Relaxed structures: I-42d CdSnAs2(110) on F-43m CdSe(110)

1 cell of CdSnAs2(110) on 2 of CdSe(110), with [1-1-1] along [1-1-2]; the film is strained by +1.9% and −0.2% in the plane and −0.9% along its normal. The learned potential PET-MAD placed the film on the substrate, for up to three pairs of terminations. DFT then relaxed up to 6 Å on each side of the interface, with the rest of the substrate held and the rest of the film rigid, and the same atoms of each slab alone.

The strained slab of I-42d CdSnAs2(110) alone (22 As, 11 Cd and 11 Sn atoms), relaxed in r2SCAN+rVV10:
44
Lattice="4.3211 6.1109 0 -4.3211 6.1109 0 0 0 35.84" pbc="T T F"
As -0.09 4.575 6.81
As 0.029 10.702 7.118
Sn -2.083 3.328 7.718
Cd 2.042 3.341 7.684
Cd -0.079 5.813 9.185
As 2.072 7.42 9.336
Sn -0.044 12.091 9.328
As -2.186 7.455 9.385
As -0.014 4.419 11.483
Sn -2.183 8.999 11.499
Cd 2.115 9.002 11.513
As -0.05 10.544 11.454
Sn -0.048 5.938 13.633
As 2.105 7.44 13.648
As -2.187 7.47 13.611
Cd -0.031 12.043 13.615
As -0.054 4.385 15.751
Cd -2.192 8.988 15.783
Sn 2.115 8.993 15.765
As -0.027 10.525 15.786
Cd -0.031 5.933 17.904
As -2.216 7.44 17.937
As 2.134 7.47 17.901
Sn -0.048 12.048 17.923
As -0.054 10.496 20.041
As -0.027 4.414 20.076
Sn -2.206 8.993 20.055
Cd 2.129 8.988 20.073
Sn -0.048 5.938 22.212
As 2.105 7.44 22.227
As -2.187 7.47 22.191
Cd -0.031 12.043 22.194
Cd -2.19 9.023 24.318
Sn 2.11 8.991 24.34
As -0.061 4.417 24.37
As -0.019 10.544 24.355
As -2.137 7.44 26.478
As 2.123 7.443 26.458
Sn -0.009 12.086 26.513
Cd -0.003 5.844 26.65
Sn 2.038 3.312 28.149
Cd -2.091 3.325 28.155
As -0.076 10.698 28.737
As 0.04 4.577 29.006
